Relaxed structures: amorphous Co45Fe39P16

A learned potential made each cell by melting and quenching, and DFT then relaxed it at 0 K.

A cell of the glass, with its volume free (Co44Fe38P16), relaxed in r2SCAN:
98
Lattice="10.3796 0 0 0 10.3796 0 0 0 10.3796" pbc="T T T"
Co 1.649 0.447 0.102
Co 4.572 4.948 0.14
Co 0.549 8.708 0.24
Co 0.442 2.383 0.417
Fe 8.901 9.868 0.527
Fe 8.533 2.088 0.816
Co 5.626 2.815 0.824
Fe 6.554 0.333 0.941
Fe 9.857 4.655 0.941
Fe 6.376 6.407 0.883
Co 7.514 4.306 1.132
Fe 1.899 4.689 1.089
Co 9.049 7.151 1.111
Co 4.976 8.564 1.32
Co 4.154 0.436 1.387
P 0.878 6.831 1.471
P 3.785 3.703 1.809
Co 2.312 8.904 1.777
Co 3.756 6.383 1.94
Fe 2.324 1.849 2.101
Co 0.204 0.672 2.281
Fe 7.393 8.546 2.327
Co 0.429 3.197 2.621
Fe 10.099 8.778 2.645
Fe 8.254 0.51 2.7
Co 6.953 2.452 2.818
Fe 5.622 4.648 2.813
P 8.743 3.984 2.958
P 5.619 7.041 2.953
Co 7.643 5.999 3.108
Co 10.299 5.852 3.2
Co 4.619 2.269 3.261
Fe 5.841 10.292 3.328
Co 1.963 7.183 3.475
Fe 2.466 4.43 3.606
Fe 3.944 8.646 3.589
Co 1.768 9.722 3.901
P 3.517 0.641 4.119
P 8.547 7.65 4.128
Co 9.102 1.967 4.31
Co 1.481 1.82 4.36
Co 4.174 6.226 4.486
Co 8.369 9.765 4.721
P 0.004 0.207 4.834
Fe 0.021 3.941 4.816
Co 7.57 4.038 4.764
Co 6.318 8.065 4.784
Fe 6.497 1.725 5.02
Co 5.2 3.936 5
Co 0.085 8.192 5.004
Co 1.485 5.864 5.365
Fe 9.142 5.857 5.414
P 2.004 3.413 5.741
Co 2.372 8.149 5.691
Co 4.608 9.939 5.677
Co 3.945 2.107 5.944
Fe 6.315 5.851 6.035
P 4.454 7.634 6.049
P 6.811 9.987 6.09
Fe 2.037 0.214 6.3
P 8.794 3.58 6.53
Fe 3.605 4.792 6.484
Fe 0.103 2.005 6.565
Fe 8.2 7.871 6.592
Co 8.187 1.333 6.818
Co 6.537 3.285 6.982
Fe 9.916 9.764 7.009
Fe 0.244 7.171 7.084
Fe 0.548 4.644 7.257
Co 5.948 8.478 7.369
Fe 5.604 0.973 7.471
Fe 8.685 5.619 7.714
Co 3.656 8.944 7.748
Co 2.227 2.866 7.813
Fe 2.549 6.845 7.762
P 4.987 5.431 8.164
Fe 3.319 0.778 8.296
P 1.092 1.001 8.365
Fe 4.635 3.152 8.402
Fe 1.369 8.994 8.411
Fe 7.627 9.824 8.422
Co 6.785 6.672 8.532
Co 9.42 0.875 9.043
Fe 9.126 3.573 9.003
Co 2.879 4.961 8.974
Fe 9.19 8.033 8.957
Fe 7.098 1.779 9.212
Fe 6.717 4.271 9.301
P 1.049 3.88 9.415
Fe 0.389 6.171 9.399
Co 5.331 9.747 9.434
Fe 4.685 7.309 9.543
P 4.847 1.39 9.819
P 8.327 5.852 9.93
Co 3.168 9.133 10.036
Co 3.051 2.647 10.289
Co 2.486 6.946 10.35
Co 7.083 8.413 10.264

A cell of the glass, with its volume free (Co46Fe40P16), relaxed in r2SCAN:
102
Lattice="10.5042 0 0 0 10.5042 0 0 0 10.5042" pbc="T T T"
Co 8.009 3.216 0.29
Co 10.399 3.072 0.434
Fe 6.329 5.259 0.476
Co 9.141 5.274 0.6
Co 9.891 9.516 0.565
Fe 5.215 7.421 0.713
Co 2.362 3.306 0.932
Fe 0.791 7.315 0.864
P 8.961 7.499 1.006
Co 1.171 1.044 1.185
Fe 7.544 9.49 1.341
P 3.088 10.38 1.306
Fe 9.282 1.081 1.394
P 4.435 4.071 1.381
Fe 2.848 5.767 1.463
Fe 6.749 1.701 1.729
Fe 3.113 8.091 1.706
Fe 4.179 1.843 1.861
Co 0.69 4.911 2.04
Co 5.191 9.932 1.993
Fe 7.38 4.537 2.43
Fe 7.171 7.16 2.415
Co 1.193 9.471 2.366
P 1.053 2.748 2.713
Fe 9.382 3.353 2.703
Co 4.976 5.77 2.667
Co 9.342 6.192 2.908
Fe 9.42 8.841 2.993
P 5.094 7.982 3.118
Co 1.339 7.148 3.233
Co 2.547 1.109 3.324
Co 5.36 3.348 3.303
Co 2.866 4.182 3.338
Co 8.033 0.519 3.362
Co 0.014 0.76 3.493
P 7.428 2.57 3.788
Fe 3.321 9.438 3.852
Co 5.121 0.858 4.013
Co 6.827 9.147 4.02
P 6.595 5.677 4.26
Co 0.467 5.061 4.415
Fe 3.433 6.875 4.419
Fe 8.578 4.608 4.782
P 10.17 7.263 4.76
Co 1.07 9.097 4.866
Co 1.296 2.558 4.962
Co 3.75 2.675 4.963
Co 4.668 4.979 5.098
Fe 7.96 7.261 5.072
Fe 9.269 2.039 5.169
Co 9.135 9.82 5.163
Co 2.867 0.502 5.648
Co 6.374 3.143 5.581
P 0.523 0.588 5.74
Fe 7.191 0.813 5.72
Co 2.492 4.593 5.72
Fe 5.181 9.71 5.821
Co 5.601 7.281 5.925
Fe 1.501 6.783 6.035
Co 3.156 8.543 6.168
P 0.228 4.026 6.309
Fe 4.974 1.559 6.504
Co 6.778 5.155 6.614
Co 7.326 9.045 6.583
Fe 9.411 5.866 6.846
Co 8.59 3.422 6.93
Fe 9.755 8.282 6.893
Co 4.539 3.987 7.227
Co 3.666 6.298 7.219
Co 0.271 2.133 7.358
Co 2.683 2.314 7.41
Fe 8.981 0.414 7.475
Fe 1.44 10.132 7.574
Co 7.536 7.032 7.686
Fe 1.876 4.842 7.919
Fe 3.806 10.475 7.946
Fe 6.274 0.122 8.049
Fe 6.77 2.606 8.114
Co 5.361 8.155 8.148
P 3.016 8.413 8.33
Fe 1.124 7.19 8.464
P 4.537 2.099 8.66
Co 10.142 4.272 8.658
Fe 5.534 5.759 8.705
P 9.063 2.382 8.916
Co 7.772 4.845 8.921
Fe 8.198 9.079 8.919
P 10.397 9.145 8.932
Co 9.515 6.712 9.179
P 1.447 2.825 9.332
Co 0.153 0.864 9.514
Fe 3.607 4.262 9.499
Fe 3.225 6.775 9.827
Co 2.876 1.199 9.904
Fe 7.811 0.777 9.969
P 6.263 9.241 10.014
Co 7.284 7.158 10.094
Fe 4.083 9.253 10.087
Fe 1.146 5.178 10.216
Co 1.671 9.384 10.213
Fe 5.735 3.131 10.273
Fe 5.332 0.766 10.383

A cell of the glass, with its volume free (Co44Fe38P16), relaxed in r2SCAN:
98
Lattice="10.39 0 0 0 10.39 0 0 0 10.39" pbc="T T T"
Co 8.799 7.518 0.031
Co 6.969 1.235 0.059
Fe 6.644 3.838 0.201
Fe 2.735 0.092 0.301
P 8.921 3.565 0.347
P 4.199 6.892 0.258
P 5.047 0.218 0.576
Fe 4.407 4.593 0.756
Co 0.247 9.309 0.826
Fe 9.485 1.308 0.892
Fe 1.977 4.925 0.994
Fe 2.621 2.492 1.081
Co 9.995 5.31 1.169
P 0.795 7.161 1.23
Co 4.604 8.669 1.535
Co 7.691 5.541 1.559
Co 7.038 8.076 1.712
P 8.545 9.656 1.662
Fe 5.16 2.286 1.885
Fe 7.755 2.662 2.098
Fe 5.444 6.332 2.147
Fe 0.149 3.121 2.191
Fe 1.163 0.752 2.251
Co 3.033 6.638 2.3
Co 2.134 8.93 2.251
Co 6.389 0.101 2.431
Fe 9.163 7.43 2.398
Co 3.729 0.383 2.591
Co 6.084 4.181 3.005
Fe 3.68 4.263 3.024
Fe 8.698 0.71 3.419
Co 1.357 4.836 3.364
Co 10.357 9.432 3.413
Co 0.88 7.099 3.474
P 5.796 8.395 3.521
Co 2.076 2.456 3.58
Co 9.319 5.152 3.598
Fe 7.265 6.593 3.921
Co 3.632 8.394 3.928
P 9.121 2.828 4.029
Co 6.642 2.035 4.083
Co 4.714 5.964 4.304
Fe 4.236 1.985 4.422
Co 2.441 0.011 4.556
P 9.305 7.682 4.674
Co 5.22 10.139 4.739
Fe 0.358 1.162 4.796
Fe 2.608 6.573 5.04
Fe 7.69 4.09 5.082
P 7.272 0.283 5.346
Co 0.365 3.581 5.332
Co 5.25 3.862 5.315
Fe 2.826 4.166 5.326
Fe 1.049 8.577 5.351
Co 0.377 5.954 5.643
Co 5.256 7.699 5.848
Co 9.28 9.822 5.759
P 6.279 5.674 5.886
Fe 7.42 8.402 5.905
Co 2.245 2.047 6.075
Co 8.625 2.002 6.196
Fe 8.452 6.167 6.265
Fe 3.364 8.8 6.33
Fe 5.908 1.762 6.406
P 3.862 0.672 6.509
Fe 4.003 5.82 6.9
Co 1.224 10.338 6.927
Co 4.183 3.073 7.343
Co 7.131 4.028 7.409
Fe 9.621 4.287 7.406
Fe 0.381 2.197 7.451
Fe 1.787 4.305 7.491
Co 1.882 7.279 7.471
Co 7.422 0.201 7.701
P 10.061 6.719 7.701
P 6.079 8.839 7.729
P 9.57 0.26 7.827
Co 6.494 6.603 7.782
Co 8.35 8.122 8.193
P 6.437 2.233 8.51
Co 4.349 7.746 8.506
Fe 2.769 9.6 8.503
Fe 4.91 0.315 8.583
Co 2.563 1.67 8.573
Co 8.704 2.331 8.843
Fe 5.282 4.752 8.759
Fe 0.352 8.693 8.858
Fe 8.306 5.455 9.143
Co 3.047 5.789 9.144
P 2.982 3.688 9.461
Fe 0.679 5.856 9.473
Co 0.665 0.674 9.553
Co 8.713 9.992 9.806
Co 4.652 2.315 9.893
Fe 0.641 3.236 9.861
Co 6.483 9.095 9.92
Fe 6.406 6.596 10.173
Fe 2.274 7.947 10.18

A cell of the glass, with its volume free (Co46Fe40P16), relaxed in r2SCAN:
102
Lattice="10.5169 0 0 0 10.5169 0 0 0 10.5169" pbc="T T T"
Co 4.539 3.503 0.026
Fe 1.569 0.617 0.151
Co 3.897 10.041 0.428
Co 7.988 7.593 0.532
Co 0.115 6.776 0.687
Co 6.978 3.669 0.998
Fe 6.161 6.029 0.964
P 2.236 6.595 1.007
Fe 7.879 1.026 1.231
Fe 5.423 1.412 1.275
Fe 2.6 4.318 1.333
P 9.656 8.692 1.432
Fe 9.38 3.047 1.577
Fe 6.413 9.362 1.648
Co 3.176 1.974 1.741
Fe 3.984 7.994 1.701
Fe 1.679 8.856 1.654
Co 10.19 0.337 1.859
Co 8.735 5.549 1.927
Co 0.486 4.784 2.172
Fe 4.945 3.582 2.385
P 1.932 0.393 2.505
Co 4.097 5.743 2.561
P 5.788 7.298 2.929
Fe 8.033 7.615 2.902
Co 4.116 10.174 2.897
Co 0.873 2.513 3.04
Co 7.028 2.573 3.114
Fe 1.642 6.851 3.137
Fe 6.874 5.109 3.163
P 6.022 0.624 3.404
Fe 8.327 10.126 3.401
Co 10.357 8.65 3.5
Co 9.234 4.102 3.741
P 9.904 6.411 3.727
Co 2.843 3.648 3.766
Fe 9.177 1.847 3.877
Fe 0.435 0.335 4.254
Co 4.085 7.787 4.321
Co 6.342 9.094 4.277
Co 2.259 9.3 4.295
Fe 2.94 1.367 4.479
P 2.964 5.685 4.513
Fe 5.018 4.666 4.677
Fe 0.777 4.784 4.774
Co 6.501 6.673 4.967
Co 7.181 3.825 5.156
Fe 8.613 8.119 5.216
Fe 7.095 1.302 5.355
Co 4.988 2.487 5.524
Co 8.745 5.628 5.547
Fe 4.681 10.284 5.491
Fe 1.809 7.231 5.644
Fe 1.028 2.406 5.682
P 0.214 8.976 5.733
P 9.294 3.344 5.921
Fe 9.39 0.708 6.165
Fe 3.028 3.916 6.34
Fe 4.13 6.324 6.268
P 5.503 8.114 6.41
Co 1.478 0.131 6.459
Fe 7.154 9.751 6.489
Co 3.237 8.742 6.782
Co 3.465 1.204 6.897
Fe 6.288 5.119 6.9
Fe 10.264 6.79 6.888
Co 7.65 7.165 7.141
Fe 0.688 4.478 7.238
Co 7.309 2.883 7.381
Co 5.851 0.938 7.529
Co 9.231 9.177 7.487
Co 1.065 8.531 7.847
Co 9.882 2.543 7.866
Co 4.758 3.073 7.944
Fe 8.733 4.913 7.9
Co 2.37 6.512 7.939
Co 1.728 2.202 8.148
P 4.248 5.155 8.192
Co 5.305 7.022 8.33
Fe 4.753 9.588 8.363
Co 0.119 0.314 8.516
Fe 8.113 0.795 8.478
Co 2.446 10.246 8.657
Fe 7.191 8.85 8.83
Co 2.455 4.374 9.044
P 0.547 5.989 9.108
Co 9.405 7.433 9.09
Fe 6.38 4.573 9.324
P 7.257 6.579 9.257
Fe 4.016 1.326 9.437
P 6.292 2.265 9.557
Co 8.414 2.974 9.683
Fe 2.976 8.15 9.671
Co 6.237 0.067 10.039
Fe 0.21 3.842 10.073
Co 0.615 9.012 10.069
Co 8.881 9.824 10.189
P 9.85 1.402 10.293
P 2.371 2.674 10.32
Co 8.793 5.221 10.267
Fe 4.019 5.975 10.337
Co 5.477 8.186 10.387
